Relaxed structures from a DFT study of a Si dangling bond (backed by three Si, a centre of the Pb family) near the interface of SiO2 on Si(001)

They can include metastable forms and reference structures, such as a clean host or a free molecule. Learned potentials proposed many of the starting structures, and made any amorphous part.

A reaction's end (H7O86Si166, charge +1), relaxed in r2SCAN:
259
Lattice="12.1738 0 0 0 12.1738 0 -0.3008 0.1299 29.8115" pbc="T T T"
O 0.98 8.324 0
O 5.981 6.067 0.101
Si 9.367 11.247 0.106
O 3.815 1.385 0.212
Si 2.474 8.949 0.405
Si 2.264 0.922 0.533
O 10.419 10.079 0.469
Si 4.493 5.549 0.638
Si 11.742 7.673 0.628
Si 7.12 10.563 0.62
Si 5.294 1.918 0.694
Si 11.912 3.905 0.724
Si 7.469 6.615 0.666
Si 9.565 3.278 0.885
O 9.889 0.291 1.021
Si 2.326 10.981 1.676
Si 3.525 7.336 1.823
Si 6.117 0.074 1.917
Si 1.118 2.431 1.944
Si 7.208 8.586 1.924
Si 10.912 9.427 1.914
Si 8.419 4.96 2.028
Si 12.109 5.863 1.978
Si 4.827 3.732 2.068
Si 9.665 1.391 2.215
Si 4.176 11.557 3.139
Si 5.331 8.006 3.236
Si 0.516 10.415 3.155
Si 2.921 3.137 3.309
Si 1.77 6.636 3.255
Si 9.043 9.089 3.322
Si 7.806 0.685 3.428
Si 11.584 1.781 3.445
Si 6.648 4.28 3.405
Si 10.252 5.551 3.379
Si 1.123 8.546 4.533
Si 3.545 1.216 4.555
Si 5.993 6.175 4.635
Si 4.751 9.8 4.621
Si 10.876 3.675 4.687
Si 2.365 4.912 4.718
Si 8.441 10.957 4.661
Si 12.125 12.105 4.715
Si 7.204 2.477 4.783
Si 9.651 7.339 4.751
Si 1.778 0.604 6.009
Si 5.329 1.83 6.013
Si 0.519 4.301 6.041
Si 4.201 5.524 6.032
Si 11.52 7.967 6.01
Si 2.927 9.152 5.963
Si 6.592 10.365 6.002
Si 10.259 11.551 6.037
Si 9.064 3.067 6.072
Si 7.799 6.731 6.051
Si 9.666 1.221 7.389
Si 1.137 2.448 7.36
Si 4.772 3.671 7.374
Si 8.424 4.897 7.404
Si 12.095 6.131 7.382
Si 3.561 7.349 7.369
Si 7.198 8.555 7.399
Si 10.873 9.75 7.409
Si 2.353 10.96 7.371
Si 5.982 12.19 7.371
Si 7.819 0.63 8.726
Si 11.489 1.848 8.735
Si 2.95 3.071 8.731
Si 6.596 4.263 8.749
Si 10.263 5.518 8.739
Si 1.746 6.722 8.737
Si 0.524 10.388 8.747
Si 4.166 11.566 8.738
Si 5.381 7.935 8.757
Si 9.033 9.142 8.761
Si -0.086 0.043 10.112
Si 3.553 1.238 10.082
Si 7.229 2.45 10.104
Si 10.885 3.684 10.092
Si 2.36 4.892 10.1
Si 5.979 6.086 10.118
Si 9.62 7.3 10.122
Si 1.113 8.543 10.082
Si 4.779 9.761 10.108
Si 8.427 10.989 10.096
Si 5.389 1.825 11.431
Si 11.457 7.932 11.439
Si 2.936 9.139 11.429
Si 1.74 0.644 11.474
Si 9.056 3.095 11.459
Si 0.553 4.27 11.459
Si 4.16 5.486 11.502
Si 7.799 6.672 11.499
Si 6.601 10.388 11.459
Si 10.249 11.616 11.455
Si 9.671 1.29 12.816
Si 4.809 3.626 12.821
Si -0.084 6.094 12.781
Si 3.53 7.344 12.828
Si 7.178 8.54 12.785
Si 10.821 9.758 12.773
Si 2.326 10.951 12.775
Si 5.988 12.213 12.829
Si 1.152 2.469 12.878
Si 8.429 4.856 12.907
Si 8.977 9.187 14.125
Si 0.491 10.32 14.095
Si 4.138 11.534 14.139
Si 7.823 0.741 14.157
Si 11.478 1.884 14.224
Si 3.074 2.923 14.245
Si 10.324 5.512 14.194
Si 1.696 6.737 14.189
Si 5.35 7.991 14.161
Si 6.571 4.186 14.269
Si 2.237 4.772 15.374
Si 5.992 6.155 15.434
Si 8.368 11.062 15.431
Si -0.112 12.14 15.441
Si 9.704 7.4 15.461
Si 10.848 3.693 15.633
Si 1.04 8.541 15.57
Si 4.78 9.776 15.577
Si 3.581 1.061 15.658
Si 7.129 2.368 15.756
H 3.12 5.36 16.708
Si 7.924 6.588 16.674
Si 10.264 11.428 16.74
Si 1.757 0.077 16.839
Si 2.833 9.332 16.828
Si 6.458 10.93 16.789
Si 8.836 3.543 16.915
Si 0.582 4.278 16.935
Si 11.244 8.456 16.903
Si 5.532 1.033 17.02
O 8.233 5.055 17.157
Si 4.606 5.672 17.226
O 10.718 9.945 17.276
O 2.309 10.79 17.338
O 0.437 5.748 17.616
H 4.91 4.356 17.847
H 10.013 0.141 17.906
O 7.732 7.596 17.938
O 1.058 3.3 18.139
O 1.266 0.725 18.249
O 3.075 8.393 18.17
O 6.957 10.191 18.181
O 9.208 3.1 18.445
O 11.374 7.827 18.402
Si 4.202 7.408 18.791
O 10.377 5.453 18.938
Si 11.726 6.326 18.85
Si 7.061 8.729 18.869
Si 1.591 2.076 19.058
O 5.534 8.252 19.134
Si 4.612 1.336 19.226
O 3.203 2.189 19.232
Si 9.667 4.158 19.6
O 4.33 12.012 19.818
O 5.626 2.139 20.2
O 0.409 6.298 20.195
O 3.719 6.772 20.215
O 7.934 8.837 20.213
O 8.404 4.679 20.432
O 0.799 2.019 20.461
O 10.773 3.444 20.495
H 2.139 11.008 20.611
O 6.064 5.739 20.807
O 10.606 0.904 21.138
O 8.014 1.491 21.068
O 8.751 11.171 21.131
Si 3.468 11.389 21.078
Si 11.547 2.23 21.201
H 2.412 7.953 21.157
Si 6.565 2.04 21.519
Si 7.275 4.945 21.534
Si 4.721 6.372 21.46
Si 8.164 9.727 21.553
Si 9.128 0.47 21.654
Si 0.524 6.934 21.679
O 4.211 10.096 21.706
O 1.67 8.065 21.759
O 6.738 3.533 22.118
O 11.293 7.622 22.062
O 3.365 0.366 22.212
O 5.099 7.711 22.258
O 6.738 9.845 22.289
O 4.011 5.251 22.364
O 5.881 1.082 22.64
O 9.215 9.069 22.562
Si 5.263 9.281 22.614
O 11.783 2.682 22.731
O 0.801 5.676 22.654
O 7.777 5.862 22.768
Si 4.357 1.141 23.223
O 3.921 2.691 23.184
O 9.962 4.585 23.208
Si 10.401 8.237 23.249
O 9.034 0.566 23.266
Si 3.881 4.23 23.62
Si 10.998 3.531 23.869
Si 8.949 5.662 23.873
O 9.732 7.047 24.13
Si 1.083 5.311 24.197
O 11.323 9.135 24.235
O 5.024 9.46 24.211
O 2.453 4.486 24.313
O 11.306 0.247 24.454
Si 9.857 0.946 24.597
O 4.266 0.451 24.69
O 5.05 4.517 24.707
O 10.103 2.534 24.764
O -0.1 4.347 24.754
O 1.158 6.675 25.04
O 1.713 12.002 24.956
O 4.819 7.066 25.134
O 8.368 5.111 25.265
Si 5.458 8.515 25.464
O 7.084 8.485 25.607
Si 0.235 12.168 25.598
Si 11.201 9.385 25.842
Si 3.1 12.279 25.764
O 9.069 0.446 25.89
Si 4.949 5.638 25.876
O 9.606 9.435 26.09
O -0.227 10.762 26.297
Si 1.132 7.383 26.492
O 2.281 8.522 26.511
O 0.325 1.33 26.552
Si 8.093 9.265 26.618
O 2.921 1.4 26.731
Si 7.744 5.077 26.749
O 11.88 8.146 26.653
O 3.322 11.008 26.731
O 3.671 5.28 26.774
O 6.281 5.76 26.771
O 7.465 10.748 26.81
O 4.84 8.981 26.89
O 7.449 3.554 27.184
Si 8.28 12.096 27.177
Si 3.341 9.483 27.261
Si 1.565 1.934 27.451
O 1.756 3.555 27.61
O 1.381 6.213 27.605
O 7.264 1.032 27.745
Si 2.475 5.013 27.817
O 8.741 5.871 27.755
O 8.192 8.474 28.022
Si 7.281 2.51 28.397
O 9.327 11.736 28.357
Si 8.75 7.148 28.786
O 1.272 1.214 28.876
O 3.036 9.387 28.851
H -0.158 4.274 29.128
O 5.891 2.607 29.239
H 6.031 10.477 29.189
O 8.561 2.784 29.341
O 3.16 5.148 29.282
O 10.28 7.411 29.32

A reaction's end (H7O86Si166, charge +1), relaxed in HSE06:
259
Lattice="12.1738 0 0 0 12.1738 0 -0.3008 0.1299 29.8115" pbc="T T T"
O 0.975 8.328 0.036
O 5.987 6.08 0.13
Si 9.379 11.259 0.133
O 3.82 1.378 0.251
Si 2.467 8.95 0.427
O 10.439 10.106 0.507
Si 2.271 0.922 0.572
Si 4.498 5.558 0.646
Si 5.301 1.915 0.713
Si 7.474 6.621 0.691
Si 11.733 7.679 0.652
Si 7.137 10.57 0.651
Si 11.915 3.911 0.762
Si 9.571 3.292 0.922
O 9.885 0.318 1.031
Si 2.334 10.982 1.704
Si 3.53 7.342 1.837
Si 6.126 0.079 1.942
Si 7.217 8.594 1.948
Si 10.921 9.436 1.941
Si 1.127 2.44 1.972
Si 12.112 5.873 2.003
Si 4.834 3.739 2.074
Si 8.426 4.975 2.057
Si 9.671 1.402 2.237
Si 5.337 8.015 3.248
Si 0.528 10.419 3.179
Si 4.187 11.562 3.157
Si 2.934 3.15 3.323
Si 1.778 6.645 3.269
Si 9.051 9.098 3.342
Si 7.814 0.694 3.447
Si 6.652 4.289 3.418
Si 10.26 5.564 3.4
Si 11.593 1.788 3.461
Si 1.139 8.554 4.548
Si 3.559 1.227 4.561
Si 6.004 6.186 4.643
Si 4.765 9.809 4.634
Si 10.888 3.686 4.696
Si 2.379 4.924 4.727
Si 8.454 10.968 4.674
Si -0.037 12.114 4.729
Si 7.215 2.49 4.794
Si 9.665 7.353 4.768
Si 1.794 0.618 6.013
Si 5.341 1.842 6.018
Si 0.533 4.314 6.043
Si 4.215 5.538 6.038
Si 11.536 7.981 6.019
Si 2.942 9.163 5.971
Si 6.607 10.376 6.01
Si 10.272 11.566 6.045
Si 9.076 3.083 6.076
Si 7.811 6.745 6.057
Si 9.682 1.24 7.39
Si 1.156 2.464 7.356
Si 4.788 3.685 7.374
Si 8.441 4.913 7.405
Si -0.061 6.144 7.381
Si 3.578 7.362 7.371
Si 7.216 8.569 7.403
Si 10.894 9.768 7.41
Si 2.371 10.976 7.371
Si 5.997 12.204 7.37
Si 7.835 0.649 8.718
Si 11.509 1.869 8.728
Si 2.966 3.089 8.725
Si 6.611 4.285 8.743
Si 10.283 5.533 8.735
Si 1.762 6.738 8.733
Si 0.545 10.407 8.744
Si 4.184 11.583 8.734
Si 5.398 7.949 8.754
Si 9.056 9.159 8.755
Si -0.057 0.069 10.098
Si 3.57 1.256 10.071
Si 7.246 2.471 10.091
Si 10.916 3.704 10.086
Si 2.379 4.91 10.09
Si 5.997 6.105 10.113
Si 9.657 7.323 10.11
Si 1.134 8.562 10.073
Si 4.792 9.775 10.097
Si 8.448 11.011 10.081
Si 5.402 1.861 11.415
Si 9.076 3.115 11.436
Si 11.492 7.943 11.436
Si 2.957 9.146 11.421
Si 6.62 10.404 11.43
Si 10.278 11.636 11.428
Si 1.761 0.672 11.465
Si 0.581 4.29 11.455
Si 4.172 5.514 11.49
Si 7.83 6.71 11.469
Si 10.846 9.783 12.744
Si 2.335 10.965 12.744
Si 5.985 0.055 12.784
Si 9.714 1.315 12.787
Si 4.805 3.654 12.806
Si -0.009 6.123 12.783
Si 3.537 7.358 12.832
Si 7.2 8.567 12.762
Si 1.205 2.495 12.87
Si 8.493 4.902 12.861
Si 7.846 0.702 14.089
Si 5.385 7.989 14.129
Si 9.001 9.219 14.088
Si 0.509 10.329 14.073
Si 4.147 11.55 14.099
Si 11.519 1.913 14.195
Si 6.583 4.328 14.18
Si 10.381 5.546 14.156
Si 1.751 6.713 14.236
Si 3.063 3.051 14.268
Si 9.739 7.434 15.402
Si 8.391 11.076 15.431
Si -0.101 12.154 15.398
Si 7.406 2.54 15.487
Si 5.996 6.203 15.482
Si 1.06 8.555 15.549
Si 4.769 9.777 15.514
Si 3.554 1.101 15.57
Si 11.006 3.757 15.593
Si 2.534 4.922 15.598
Si 7.972 6.627 16.623
Si 10.298 11.444 16.726
Si 1.765 0.097 16.789
H 6.374 2.049 16.75
Si 2.841 9.355 16.806
Si 6.458 10.865 16.752
Si 9.008 3.634 16.853
Si 0.729 4.345 16.934
Si 11.261 8.467 16.874
Si 4.335 5.585 17.007
Si 5.33 0.826 17.101
O 8.331 5.097 17.076
O 10.753 9.964 17.243
O 2.357 10.834 17.3
O 0.421 5.782 17.62
H 4.825 4.349 17.685
H 10.05 0.153 17.893
O 7.872 7.626 17.902
O 3.099 8.423 18.138
O 1.268 0.766 18.181
O 1.058 3.342 18.174
O 6.908 10.134 18.151
O 9.233 3.119 18.381
O 11.326 7.83 18.371
Si 4.161 7.303 18.656
Si 11.703 6.343 18.845
Si 7.051 8.66 18.82
O 10.376 5.446 18.974
O 5.559 8.066 18.951
Si 1.557 2.085 19.051
Si 4.511 1.26 19.312
O 3.162 2.177 19.293
Si 9.658 4.14 19.588
O 4.188 11.955 19.893
O 3.724 6.724 20.127
O 5.611 2.028 20.199
O 0.386 6.342 20.186
O 7.849 8.811 20.204
O 0.744 1.959 20.435
O 8.379 4.624 20.41
O 10.727 3.382 20.482
O 6.067 5.724 20.791
H 2.013 10.974 20.765
O 10.572 0.851 21.148
O 7.986 1.442 21.109
H 2.393 7.956 21.1
O 8.704 11.129 21.145
Si 11.506 2.178 21.191
Si 3.363 11.344 21.182
Si 4.699 6.344 21.392
Si 6.535 1.991 21.534
Si 7.256 4.907 21.515
Si 8.101 9.686 21.544
Si 9.101 0.417 21.68
Si 0.509 6.97 21.668
O 1.679 8.075 21.731
O 4.138 10.059 21.764
O 6.694 3.499 22.079
O 11.291 7.675 22.052
O 5.042 7.676 22.222
O 3.32 0.335 22.299
O 3.995 5.214 22.294
O 6.678 9.808 22.282
O 9.153 9.02 22.546
O 0.768 5.712 22.645
Si 5.214 9.231 22.624
O 5.844 1.063 22.671
O 11.761 2.648 22.71
O 7.767 5.798 22.762
O 3.894 2.679 23.19
O 9.957 4.556 23.203
Si 10.364 8.232 23.236
O 9.037 0.512 23.291
Si 4.329 1.134 23.269
Si 3.867 4.232 23.576
Si 10.996 3.505 23.852
Si 8.942 5.628 23.864
O 9.72 7.017 24.095
Si 1.069 5.319 24.173
O 11.26 9.137 24.238
O 5.008 9.406 24.222
O 2.445 4.51 24.267
O 11.312 0.243 24.485
Si 9.858 0.926 24.612
O 4.256 0.47 24.745
O -0.093 4.326 24.719
O 5.035 4.526 24.66
O 10.1 2.515 24.753
O 1.147 6.665 25.04
O 1.708 11.998 25.001
O 4.801 7.049 25.175
O 8.382 5.099 25.272
Si 5.441 8.495 25.494
Si 0.228 12.153 25.635
O 7.063 8.486 25.65
Si 11.178 9.367 25.849
Si 3.089 12.279 25.81
O 9.074 0.443 25.912
Si 4.939 5.601 25.867
O 9.59 9.409 26.125
O -0.245 10.739 26.304
Si 1.128 7.371 26.489
O 2.267 8.518 26.525
O 0.316 1.303 26.604
O 11.874 8.128 26.641
Si 8.078 9.263 26.653
O 2.907 1.391 26.781
Si 7.751 5.066 26.752
O 3.673 5.205 26.765
O 6.274 5.711 26.753
O 7.471 10.753 26.837
O 3.311 11.002 26.764
O 4.818 8.977 26.909
O 7.477 3.547 27.207
Si 8.292 12.096 27.203
Si 3.322 9.476 27.282
Si 1.551 1.923 27.495
O 1.741 3.544 27.649
O 1.397 6.2 27.593
O 7.289 1.037 27.777
Si 2.481 4.996 27.823
O 8.724 5.887 27.759
O 8.176 8.479 28.058
Si 7.296 2.514 28.425
O 9.334 11.731 28.381
Si 8.744 7.15 28.805
O 1.268 1.214 28.924
O 3.017 9.381 28.869
H -0.162 4.279 29.164
H 6.047 10.486 29.222
O 5.901 2.596 29.258
O 3.176 5.168 29.278
O 10.27 7.414 29.346
O 8.559 2.811 29.379

A reaction's end (H7O86Si166, charge +1), relaxed in HSE06:
259
Lattice="12.1738 0 0 0 12.1738 0 -0.3008 0.1299 29.8115" pbc="T T T"
O 0.975 8.325 0.029
O 5.988 6.078 0.129
Si 9.374 11.257 0.13
O 3.826 1.373 0.25
Si 2.47 8.948 0.413
O 10.436 10.108 0.51
Si 2.274 0.919 0.564
Si 4.498 5.555 0.644
Si 11.733 7.68 0.65
Si 5.305 1.912 0.717
Si 7.473 6.622 0.693
Si 7.133 10.567 0.653
Si 11.915 3.908 0.762
Si 9.569 3.291 0.921
O 9.874 0.322 1.022
Si 2.335 10.977 1.698
Si 3.528 7.339 1.833
Si 6.126 0.074 1.947
Si 10.92 9.434 1.943
Si 1.125 2.432 1.969
Si 12.109 5.872 2.002
Si 7.215 8.591 1.953
Si 4.832 3.736 2.075
Si 8.424 4.972 2.058
Si 9.667 1.398 2.235
Si 0.529 10.414 3.179
Si 4.184 11.556 3.159
Si 2.93 3.142 3.324
Si 1.776 6.641 3.269
Si 5.332 8.009 3.25
Si 9.05 9.092 3.347
Si 6.649 4.285 3.421
Si 10.258 5.558 3.403
Si 7.813 0.688 3.452
Si 11.591 1.779 3.461
Si 3.554 1.22 4.566
Si 5.999 6.18 4.648
Si 1.136 8.547 4.552
Si 4.759 9.802 4.639
Si 10.884 3.677 4.699
Si 2.373 4.918 4.729
Si 8.45 10.96 4.681
Si -0.04 12.106 4.733
Si 7.211 2.483 4.798
Si 9.661 7.344 4.774
Si 1.788 0.61 6.02
Si 5.337 1.834 6.024
Si 0.527 4.306 6.049
Si 4.209 5.53 6.043
Si 11.532 7.973 6.026
Si 2.937 9.155 5.979
Si 6.602 10.368 6.017
Si 9.072 3.074 6.082
Si 7.806 6.737 6.064
Si 10.268 11.556 6.054
Si 9.675 1.229 7.398
Si 1.148 2.455 7.366
Si 4.781 3.676 7.38
Si 8.434 4.904 7.413
Si -0.068 6.135 7.391
Si 3.573 7.354 7.38
Si 7.21 8.56 7.412
Si 10.885 9.755 7.422
Si 2.362 10.966 7.38
Si 5.991 12.195 7.379
Si 7.827 0.637 8.73
Si 11.499 1.858 8.739
Si 2.96 3.078 8.734
Si 10.274 5.524 8.745
Si 1.757 6.727 8.743
Si 4.176 11.573 8.743
Si 6.605 4.271 8.752
Si 5.393 7.94 8.765
Si 9.047 9.146 8.772
Si 0.535 10.397 8.755
Si -0.074 0.055 10.112
Si 3.562 1.245 10.082
Si 7.237 2.458 10.105
Si 10.901 3.694 10.097
Si 2.374 4.899 10.102
Si 5.992 6.093 10.122
Si 9.639 7.305 10.131
Si 1.124 8.55 10.084
Si 4.788 9.768 10.11
Si 8.439 10.999 10.097
Si 5.395 1.838 11.429
Si 11.48 7.933 11.448
Si 2.948 9.144 11.429
Si 1.747 0.661 11.472
Si 9.067 3.102 11.454
Si 0.571 4.278 11.461
Si 4.174 5.495 11.502
Si 7.816 6.676 11.501
Si 6.611 10.4 11.454
Si 10.261 11.631 11.452
Si 9.684 1.305 12.815
Si 4.81 3.634 12.821
Si -0.041 6.103 12.792
Si 3.531 7.347 12.829
Si 7.195 8.551 12.775
Si 10.833 9.77 12.76
Si 2.331 10.962 12.757
Si 5.998 12.225 12.82
Si 1.179 2.483 12.878
Si 8.455 4.862 12.905
Si 7.832 0.749 14.149
Si 5.359 8.002 14.14
Si 8.99 9.203 14.109
Si 0.499 10.334 14.079
Si 4.14 11.552 14.115
Si 11.496 1.911 14.21
Si 6.588 4.186 14.249
Si 10.358 5.514 14.18
Si 1.73 6.723 14.222
Si 3.064 2.987 14.252
Si 6.041 6.162 15.414
Si 9.727 7.409 15.421
Si 8.377 11.072 15.423
Si -0.104 12.16 15.411
Si 2.447 4.861 15.54
Si 4.771 9.793 15.548
Si 3.594 1.095 15.616
Si 10.925 3.724 15.637
Si 1.048 8.558 15.551
Si 7.164 2.383 15.752
Si 7.965 6.601 16.651
Si 10.281 11.442 16.717
Si 1.769 0.12 16.795
Si 4.202 5.852 16.801
Si 2.821 9.38 16.812
Si 6.451 10.932 16.759
Si 8.896 3.565 16.893
Si 11.251 8.467 16.878
Si 5.536 1.036 16.992
Si 0.668 4.337 16.951
O 8.267 5.067 17.128
O 10.737 9.96 17.24
O 2.317 10.842 17.313
H 5.161 4.392 17.567
O 0.438 5.793 17.631
H 10.035 0.147 17.889
O 7.818 7.632 17.894
H 4.52 4.402 18.026
O 1.273 0.782 18.194
O 1.073 3.361 18.189
O 3.05 8.459 18.172
O 6.895 10.175 18.157
O 9.243 3.127 18.428
O 11.344 7.849 18.383
Si 4.136 7.373 18.678
Si 7.038 8.701 18.809
Si 11.733 6.369 18.863
Si 1.597 2.1 19.049
O 10.409 5.469 19.003
O 5.534 8.116 18.956
Si 4.608 1.32 19.207
O 3.217 2.206 19.213
Si 9.693 4.156 19.608
O 4.285 12.009 19.806
O 3.766 6.596 20.042
O 5.638 2.097 20.182
O 0.445 6.408 20.188
O 7.853 8.826 20.185
O 0.803 1.978 20.45
O 8.427 4.649 20.447
O 10.784 3.403 20.487
H 2.113 11.002 20.639
O 6.088 5.703 20.802
O 10.602 0.865 21.133
O 8.004 1.434 21.08
O 8.747 11.128 21.14
Si 3.456 11.396 21.081
Si 11.55 2.187 21.189
Si 4.701 6.33 21.364
Si 6.562 2.003 21.513
Si 7.285 4.911 21.538
Si 8.123 9.691 21.529
H 1.809 8.817 21.578
Si 9.129 0.426 21.659
Si 0.55 6.956 21.701
O 4.176 10.094 21.703
O 1.823 7.925 21.922
O 11.335 7.702 22.033
O 6.744 3.494 22.099
O 5.046 7.694 22.136
O 3.346 0.361 22.216
O 4.001 5.221 22.295
O 6.7 9.816 22.268
O 9.168 9 22.522
O 5.858 1.065 22.636
O 0.759 5.669 22.642
Si 5.228 9.236 22.575
O 11.782 2.637 22.72
O 7.781 5.808 22.786
Si 4.34 1.139 23.225
O 3.907 2.684 23.168
O 9.971 4.544 23.207
Si 10.387 8.233 23.221
O 9.05 0.526 23.27
Si 3.877 4.232 23.57
Si 11.007 3.492 23.858
Si 8.968 5.626 23.872
O 9.766 7.009 24.08
Si 1.075 5.298 24.177
O 11.269 9.15 24.224
O 5 9.392 24.172
O 2.457 4.5 24.267
O 11.308 0.23 24.48
Si 9.857 0.92 24.605
O 4.243 0.453 24.69
O -0.083 4.308 24.732
O 5.045 4.518 24.655
O 10.108 2.506 24.758
O 1.145 6.655 25.026
O 1.701 11.988 24.975
O 4.812 7.042 25.144
O 8.418 5.106 25.286
Si 5.439 8.495 25.455
O 7.061 8.498 25.618
Si 0.228 12.146 25.627
Si 11.178 9.365 25.84
Si 3.088 12.273 25.774
O 9.065 0.431 25.898
Si 4.953 5.602 25.855
O 9.589 9.406 26.109
O -0.241 10.734 26.302
Si 1.127 7.364 26.475
O 2.261 8.515 26.504
O 0.326 1.297 26.592
O 11.871 8.12 26.624
Si 8.075 9.259 26.636
O 2.915 1.388 26.744
O 6.29 5.72 26.736
O 3.309 10.999 26.733
Si 7.762 5.064 26.756
O 3.688 5.215 26.759
O 7.468 10.748 26.833
O 4.812 8.977 26.869
O 7.471 3.547 27.203
Si 8.29 12.09 27.198
Si 3.319 9.474 27.258
Si 1.567 1.919 27.477
O 1.76 3.539 27.631
O 1.403 6.195 27.578
O 7.293 1.036 27.771
Si 2.493 4.995 27.812
O 8.728 5.873 27.775
O 8.17 8.463 28.034
Si 7.297 2.512 28.423
O 9.333 11.723 28.376
Si 8.743 7.149 28.805
O 3.015 9.378 28.846
O 1.289 1.21 28.906
H -0.161 4.272 29.164
H 6.041 10.48 29.226
O 5.904 2.589 29.26
O 3.181 5.166 29.27
O 10.268 7.423 29.343
O 8.562 2.812 29.374
